Relaxed structures: amorphous Sn58Ga35In7 oxide

A learned potential made each cell by melting and quenching, and DFT then relaxed it at 0 K.

A cell of the glass, with its volume free (Ga12In2O63Sn21), relaxed in r2SCAN+rVV10:
98
Lattice="10.6384 0 0 0 10.6384 0 0 0 10.6384" pbc="T T T"
Sn 0.816 4.702 0.12
Sn 6.515 4.736 0.064
Ga 9.256 6.863 0.07
O 4.082 7.236 0.242
O 3.174 1.625 0.446
O 9.273 0.833 0.528
O 9.373 8.591 0.505
O 7.164 6.615 0.585
Sn 5.755 8.194 0.868
O 0.094 2.828 0.967
O 9.653 5.262 1.019
O 4.422 10.062 0.992
O 1.518 10.545 1.346
O 4.931 4.799 1.52
O 7.119 9.603 1.538
O 7.296 3.806 1.728
O 2.076 4.772 1.656
O 5.784 1.659 1.864
Sn 3.561 6.216 1.97
Sn 10.49 1.02 2.092
O 2.259 7.723 2.064
Sn 3.336 0.618 2.36
Sn 9.063 4.16 2.604
O 5.24 7.282 2.648
Ga 6.43 0.137 2.707
Ga 5.437 3.386 2.664
O 3.632 2.589 2.99
O 9.099 2.155 3.278
O 10.277 10.04 3.33
O 1.151 1.853 3.408
Sn 1.98 3.745 3.403
Sn 1.318 8.666 3.433
O 4.828 10.401 3.603
O 0.122 4.475 3.74
O 3.113 5.407 3.846
O 8.375 5.567 3.921
O 10.387 7.571 3.901
O 2.332 10.321 3.932
Sn 6.536 6.476 3.998
O 5.965 4.479 4.15
O 7.302 8.299 4.166
O 7.256 0.332 4.336
Sn 9.051 8.974 4.667
Ga 8.603 1.494 4.975
O 5.336 2.25 5.079
In 10.128 5.936 5.232
O 2.293 7.995 5.226
Sn 1.547 1.045 5.268
O 2.249 3.134 5.393
O 5.115 6.859 5.41
Sn 5.444 0.235 5.459
Sn 3.143 6.204 5.668
Ga 6.507 3.717 5.813
O 9.323 10.634 5.819
O 3.372 0.813 6.17
O 7.939 2.645 6.182
O 9.369 7.704 6.238
O 1.387 5.539 6.367
O 0.261 1.943 6.51
Sn 3.955 2.748 6.493
O 1.048 10.091 6.517
O 4.674 9.344 6.6
O 4.213 4.802 6.693
O 7.129 5.308 6.704
O 9.762 4.559 6.771
Sn 2.739 9.119 6.909
O 6.567 0.36 7.154
Sn 0.926 3.731 7.242
Sn 5.573 6.442 7.359
O 6.691 8.085 7.474
Ga 10.185 0.307 7.58
O 5.692 2.972 7.562
O 3.489 7.219 7.575
Ga 8.516 7.999 7.819
Ga 8.483 4.876 8.022
Ga 7.252 1.961 8.103
O 2.747 3.007 8.081
Ga 5.719 9.705 8.199
O 9.058 1.611 8.406
O 9.099 9.598 8.515
O 8.73 6.511 8.891
O 2.147 9.082 8.898
O 4.236 0.196 9.002
O 0.731 0.86 9.143
O 0.122 3.728 9.126
Ga 4.02 4.119 9.069
O 5.343 5.53 9.12
O 7.777 3.803 9.324
In 2.464 7.13 9.547
O 2.581 5.055 9.702
O 6.932 0.919 9.755
O 6.42 8.992 9.78
Ga 10.074 2.084 9.889
Sn 2.329 0.107 10.029
O 5.183 3.177 10.165
O 0.548 6.617 10.175
Sn 8.209 9.969 10.37
Sn 5.142 1.216 10.566

A cell of the glass, with its volume free (Ga12In2O63Sn21), relaxed in r2SCAN+rVV10:
98
Lattice="10.5884 0 0 0 10.5884 0 0 0 10.5884" pbc="T T T"
O 0.532 8.202 0.237
Sn 10.532 6.236 0.288
O 1.701 10.571 0.274
Sn 9.284 2.689 0.552
Ga 5.519 3.591 0.715
O 4.326 5.005 0.686
O 6.104 7.5 0.69
O 3.245 7.157 0.816
O 9.226 4.764 0.871
Sn 7.646 6.205 0.98
Sn 9.483 9.35 1.03
O 3.947 9.752 0.952
O 9.989 0.775 1.194
O 0.602 3.218 1.227
Sn 2.228 8.81 1.232
O 3.284 1.939 1.456
Sn 5.853 9.404 1.491
O 9.105 7.374 1.61
Sn 1.295 1.408 1.792
O 7.791 9.86 2.02
O 7.958 2.461 2.087
O 0.771 5.886 2.116
Sn 4.712 6.403 2.104
O 5.643 0.554 2.578
O 5.429 3.275 2.614
O 6.631 5.621 2.611
O 10.552 9.079 2.825
Ga 0.264 4.156 2.907
O 5.111 8.205 2.983
Ga 7.45 0.826 3.059
O 2.265 8.201 3.199
O 2.281 0.327 3.265
Sn 4.156 1.714 3.303
O 0.483 2.347 3.512
Sn 7.265 3.9 3.566
O 9.208 4.414 3.734
Sn 0.394 7.122 3.672
O 3.814 5.84 3.775
Ga 1.094 9.795 4.164
O 2.86 2.858 4.392
O 7.198 2.104 4.512
O 0.951 5.175 4.52
O 9.242 6.861 4.687
In 3.939 7.881 4.715
O 7.366 10.129 4.7
O 4.646 0.709 5.015
O 10.543 0.263 5.209
Sn 2.879 4.721 5.25
In 7.721 8.149 5.267
O 0.95 8.295 5.317
Sn 1.018 2.082 5.428
O 7.339 4.831 5.386
O 5.844 7.315 5.481
Sn 9.441 5.033 5.819
Sn 6.489 0.893 5.9
O 9.846 2.902 6.025
O 4.593 4.209 6.157
O 2.966 6.539 6.152
O 3.896 9.099 6.431
Sn 5.888 5.686 6.628
Ga 3.77 0.356 6.698
O 2.054 0.856 6.657
O 1.74 3.606 6.696
Ga 10.121 10.034 6.836
O 8.797 8.82 6.931
O 0.118 6.032 7.143
Sn 1.47 7.454 7.151
O 7.789 0.918 7.402
O 5.139 1.504 7.369
O 7.54 6.588 7.468
O 8.871 4.342 7.734
Sn 9.132 2.387 7.91
O 0.855 9.209 7.88
O 6.325 4.222 7.982
O 10.393 0.834 8.056
Ga 4.839 3.212 8.083
Ga 4.531 8.538 8.138
O 6.338 9.243 8.223
O 5.074 6.707 8.433
Ga 7.94 8.142 8.473
Ga 1.575 0.247 8.603
O 3.452 4.361 8.638
Sn 1.576 3.67 8.724
O 2.761 7.681 8.723
O 3.562 10.273 8.684
Ga 7.687 5.187 8.82
Ga 7.234 0.212 9.191
O 2.359 1.876 9.261
O 10.391 3.107 9.371
O 8.1 1.937 9.683
Sn 3.536 6.086 9.683
O 8.675 6.642 9.715
O 1.439 5.448 9.777
O 8.503 9.463 9.795
O 5.026 2.513 9.909
Sn 3.944 0.852 10.345
O 5.937 0.131 10.489
O 6.884 4.66 10.509

A cell of the glass, with its volume free (Ga13In3O64Sn20), relaxed in r2SCAN+rVV10:
100
Lattice="10.7791 0 0 0 10.7791 0 0 0 10.7791" pbc="T T T"
O 8.585 3.387 0.067
O 4.968 7.157 0.123
O 5.912 2.515 0.319
O 0.537 2.42 0.502
Ga 4.805 9.001 0.497
O 6.92 8.767 0.896
Sn 10.174 3.961 1.141
Sn 7.687 1.919 1.216
Sn 4.053 2.663 1.169
Ga 1.064 6.462 1.173
O 8.621 0.026 1.504
O 2.765 5.716 1.505
O 1.115 8.378 1.554
In 10.645 0.675 1.655
O 4.023 8.869 2.231
O 10.647 5.517 2.324
O 9.624 2.411 2.44
O 4.96 4.1 2.435
O 4.21 1.091 2.457
O 6.114 6.684 2.612
Ga 8.03 9.38 2.553
O 2.483 3.098 2.738
Ga 2.287 9.31 2.682
O 9.182 7.953 2.817
O 1.505 0.264 2.886
O 8.251 4.585 2.862
O 7.017 1.877 3.08
Sn 3.272 4.917 3.275
Ga 9.197 6.2 3.445
Ga 5.325 8.109 3.413
O 6.364 9.689 3.392
Sn 6.401 4.998 3.693
Sn 5.578 0.7 3.909
Sn 2.698 1.511 4.023
O 1.906 6.034 4.057
O 9.012 10.259 4.075
In 8.779 2.965 4.304
In 10.449 8.746 4.423
O 1.732 8.874 4.414
O 4.674 5.291 4.734
O 7.738 6.191 4.726
O 3.747 10.617 4.682
O 4.506 2.297 4.908
O 10.223 6.757 5.024
O 4.636 7.938 5.087
O 6.996 3.65 5.213
O 10.525 3.967 5.414
O 6.576 0.726 5.706
Sn 0.938 5.612 5.725
O 1.754 1.918 5.768
Sn 3.192 9.042 5.81
O 9.254 1.66 5.888
Sn 8.377 10.566 5.981
O 7.317 8.757 6.126
O 2.629 4.524 6.238
Ga 7.775 6.922 6.342
O 10.175 9.56 6.363
Sn 5.903 2.508 6.459
Sn 4.206 5.84 6.648
O 2.484 7.281 6.561
Sn 10.761 2.603 6.897
Ga 2.969 2.797 7.038
O 6.01 6.661 7.049
O 4.873 4.035 7.426
Ga 5.956 8.503 7.414
O 4.37 9.461 7.472
O 4.392 1.666 7.705
O 0.567 5.848 7.755
O 8.96 7.058 7.779
O 8.222 10.36 8.004
O 9.406 3.876 8.106
O 6.948 2.58 8.221
O 1.54 3.029 8.22
Sn 9.787 8.957 8.207
O 2.107 0.294 8.255
Ga 1.905 6.98 8.4
O 10.232 1.447 8.52
O 3.601 6.191 8.581
O 0.9 8.56 8.688
Sn 3.918 0.111 9.02
Sn 9.736 5.596 9.045
Ga 8.664 2.409 9.064
O 6.735 8.323 9.083
Sn 5.645 3.67 9.362
O 6.715 5.255 9.513
Sn 1.246 1.504 9.622
Sn 7.563 9.97 10.013
O 9.322 9.04 10.098
O 7.988 1.099 10.184
O 5.543 10.476 10.204
O 1.969 7.037 10.324
O 3.256 9.423 10.308
O 3.198 1.564 10.443
O 3.99 4.143 10.436
O 0.296 5.13 10.537
Ga 3.586 5.987 10.534
Ga 1.455 8.984 10.478
Sn 6.935 6.905 10.581
O 8.83 6.361 10.68
O 0.717 10.654 10.741

A cell of the glass, with its volume free (Ga12In2O63Sn21), relaxed in r2SCAN+rVV10:
98
Lattice="10.7465 0 0 0 10.7465 0 0 0 10.7465" pbc="T T T"
O 4.486 1.519 0.023
O 6.033 4.026 0.06
O 6.794 9.186 0.099
O 9.843 3.174 0.481
Ga 3.471 0.116 0.648
Sn 5.32 7.973 0.625
O 0.968 6.209 0.838
O 10.436 0.863 0.982
Sn 8.556 8.481 0.988
Sn 6.097 2.401 1.093
O 1.561 2.946 1.262
O 10.681 8.599 1.301
Ga 8.652 1.101 1.414
O 3.538 7.306 1.462
In 3.217 4.199 1.551
O 4.717 9.718 1.653
Ga 0.508 10.221 1.825
O 6.806 7.389 1.86
O 2.31 10.19 1.883
O 9.833 5.205 2.031
Ga 10.667 3.525 2.125
O 8.532 10.16 2.27
O 7.596 2.226 2.377
O 4.899 3.364 2.464
Sn 0.227 6.934 2.611
O 9.086 7.679 2.939
Sn 3.374 8.863 2.975
O 2.557 5.201 3.294
O 3.352 1.523 3.383
O 1.614 8.09 3.641
O 0.375 10.744 3.625
Ga 6.679 7.446 3.697
O 4.753 7.544 3.823
O 0.315 3.082 3.857
Ga 9.044 9.348 3.859
Sn 1.601 1.529 4.335
O 10.728 6.004 4.429
Ga 3.807 6.087 4.442
Sn 4.501 2.757 4.521
O 7.453 6.146 4.687
O 7.461 8.813 4.721
O 3.058 10.009 4.661
O 6.514 2.745 5.04
Sn 1.291 4.63 4.983
O 4.929 4.739 4.993
O 2.584 3.137 5.236
Ga 1.122 9.551 5.175
O 10.119 8.901 5.276
O 2.507 6.111 5.743
In 9.328 6.858 5.776
Sn 6.811 4.707 5.871
O 6.166 10.655 5.859
O 0.929 0.655 6.018
Sn 4.211 10.211 6.308
O 4.289 1.585 6.362
O 8.826 4.919 6.405
O 9.083 2.211 6.47
O 4.579 8.228 6.453
Ga 7.291 9.253 6.576
Sn 7.056 1.608 6.657
O 2.027 8.996 6.794
O 0.889 4.193 6.934
Ga 1.827 7.214 7.045
Ga 10.132 0.8 7.206
O 8.447 7.986 7.338
O 6.097 5.944 7.414
O 0.058 6.92 7.437
O 8.253 0.025 7.456
O 6.868 3.46 7.506
Sn 9.762 3.812 7.773
O 0.049 10.08 8.105
Sn 5.041 7.518 8.233
O 6.249 9.154 8.193
O 3.502 10.66 8.176
O 4.364 3.845 8.326
O 2.925 6.444 8.357
O 6.073 1.164 8.452
Sn 4.162 1.833 8.52
Sn 2.384 4.452 8.573
Ga 1.825 9.915 8.648
O 10.289 2.019 8.698
Sn 9.948 8.297 8.718
O 2.261 2.505 9.026
Sn 6.381 4.723 9.043
O 8.496 4.633 9.241
O 0.43 4.604 9.324
Sn 7.271 10.472 9.368
O 1.213 8.299 9.481
O 3.938 8.412 9.833
O 5.779 6.572 9.882
O 9.049 9.632 9.994
O 1.907 0.265 10.248
Sn 0.716 2.009 10.344
O 9.169 7.07 10.322
O 3.091 5.099 10.456
Sn 2.432 7.047 10.476
O 7.46 1.187 10.733
Sn 9.843 5.208 10.709
